Relaxed surfaces of Mg2V2O7 (C2/m)

Miller indices refer to the conventional cell with roughly a = 6.6 Å, b = 8.4 Å, c = 5.0 Å, beta = 103.8°. A slab's termination, or an adsorbate's site, needn't be the most stable one. Unless it was free, the lattice is the bulk crystal's, which may come from another functional.

A (110) slab with H2O added as an adsorbate (H2Mg8O29V8), relaxed in r2SCAN with the first 28 atoms held:
47
Lattice="-4.2505 5.3136 0 -5.6296 -5.3136 0 0 0 23.8294" pbc="T T F"
O -7.57 1.888 5.934
O -2.63 1.888 5.934
O -5.791 -0.465 6.175
O -0.85 -0.465 6.175
Mg -4.791 -2.184 6.708
Mg -4.102 3.13 6.708
V -6.554 0.895 6.846
V -1.614 0.895 6.846
O -6.088 -3.428 7.643
O -5.398 1.886 7.643
O -7.649 0.294 8.091
O -2.709 0.294 8.091
O -4.185 -1.939 8.58
O -3.495 3.375 8.58
V -8.198 -0.746 9.36
V -3.258 -0.746 9.36
Mg -5.601 -3.118 9.704
Mg -4.912 2.196 9.704
O -6.805 -1.412 10.093
O -1.865 -1.412 10.093
O -9.13 0.291 10.325
O -4.19 0.291 10.325
O -6.38 1.372 11.005
O -1.44 1.372 11.005
O -4.454 -2.239 11.237
O -3.764 3.074 11.237
Mg -5.658 -0.533 11.625
Mg -0.718 -0.533 11.625
V -7.297 2.428 11.973
V -2.379 2.398 11.969
O -7.093 -1.715 12.741
O -2.132 -1.71 12.785
O -2.907 1.349 13.237
O -7.848 1.39 13.264
O -5.198 -0.252 13.646
O -0.212 -0.19 13.607
V -4.052 0.754 14.446
V -8.963 0.766 14.453
Mg -6.478 -1.476 14.593
Mg -1.493 -1.405 14.728
O -4.822 2.089 15.112
O -5.514 -3.22 15.156
O -7.987 -0.277 15.403
O -3.097 -0.213 15.43
O -4.873 4.543 16.511
H -3.898 4.585 16.513
H -0.951 0.07 16.847

A (110) slab with H2O added as an adsorbate (H2Mg8O29V8), relaxed in r2SCAN with the first 28 atoms held:
47
Lattice="-4.2505 5.3136 0 -5.6296 -5.3136 0 0 0 23.8294" pbc="T T F"
O -7.57 1.888 5.934
O -2.63 1.888 5.934
O -5.791 -0.465 6.175
O -0.85 -0.465 6.175
Mg -4.791 -2.184 6.708
Mg -4.102 3.13 6.708
V -6.554 0.895 6.846
V -1.614 0.895 6.846
O -6.088 -3.428 7.643
O -5.398 1.886 7.643
O -7.649 0.294 8.091
O -2.709 0.294 8.091
O -4.185 -1.939 8.58
O -3.495 3.375 8.58
V -8.198 -0.746 9.36
V -3.258 -0.746 9.36
Mg -5.601 -3.118 9.704
Mg -4.912 2.196 9.704
O -6.805 -1.412 10.093
O -1.865 -1.412 10.093
O -9.13 0.291 10.325
O -4.19 0.291 10.325
O -6.38 1.372 11.005
O -1.44 1.372 11.005
O -4.454 -2.239 11.237
O -3.764 3.074 11.237
Mg -5.658 -0.533 11.625
Mg -0.718 -0.533 11.625
V -7.334 2.378 11.979
V -2.363 2.416 11.96
O -7.073 -1.698 12.742
O -2.167 -1.777 12.806
O -7.981 1.28 13.163
O -2.863 1.333 13.194
O -5.179 -0.199 13.714
O -0.297 -0.273 13.772
V -9.012 0.743 14.475
V -3.968 0.795 14.464
Mg -6.481 -1.442 14.594
Mg -5.899 3.739 14.759
O -5.468 -3.157 15.154
O -4.62 2.172 15.15
O -7.917 -0.167 15.403
O -2.975 -0.114 15.44
H -3.794 -2.592 16.004
O -7.079 2.616 16.03
H -6.935 1.662 16.095

A (110) slab with NH3 added as an adsorbate (H3Mg8NO28V8), relaxed in r2SCAN with the first 28 atoms held:
48
Lattice="-4.2505 5.3136 0 -5.6296 -5.3136 0 0 0 23.8294" pbc="T T F"
O -7.57 1.888 5.934
O -2.63 1.888 5.934
O -5.791 -0.465 6.175
O -0.85 -0.465 6.175
Mg -4.791 -2.184 6.708
Mg -4.102 3.13 6.708
V -6.554 0.895 6.846
V -1.614 0.895 6.846
O -6.088 -3.428 7.643
O -5.398 1.886 7.643
O -7.649 0.294 8.091
O -2.709 0.294 8.091
O -4.185 -1.939 8.58
O -3.495 3.375 8.58
V -8.198 -0.746 9.36
V -3.258 -0.746 9.36
Mg -5.601 -3.118 9.704
Mg -4.912 2.196 9.704
O -6.805 -1.412 10.093
O -1.865 -1.412 10.093
O -9.13 0.291 10.325
O -4.19 0.291 10.325
O -6.38 1.372 11.005
O -1.44 1.372 11.005
O -4.454 -2.239 11.237
O -3.764 3.074 11.237
Mg -5.658 -0.533 11.625
Mg -0.718 -0.533 11.625
V -7.293 2.434 11.97
V -2.381 2.395 11.972
O -7.09 -1.72 12.738
O -2.126 -1.7 12.782
O -7.843 1.398 13.256
O -2.905 1.363 13.261
O -5.2 -0.253 13.622
O -4.448 5.115 13.631
V -4.069 0.75 14.444
V -8.935 0.76 14.462
Mg -6.453 -1.493 14.584
Mg -1.493 -1.393 14.722
O -4.863 2.062 15.135
O -5.486 -3.228 15.176
O -7.935 -0.267 15.387
O -3.151 -0.237 15.435
H -3.933 4.4 16.714
N -4.947 4.457 16.675
H -0.972 0.072 16.973
H -5.321 3.796 17.346
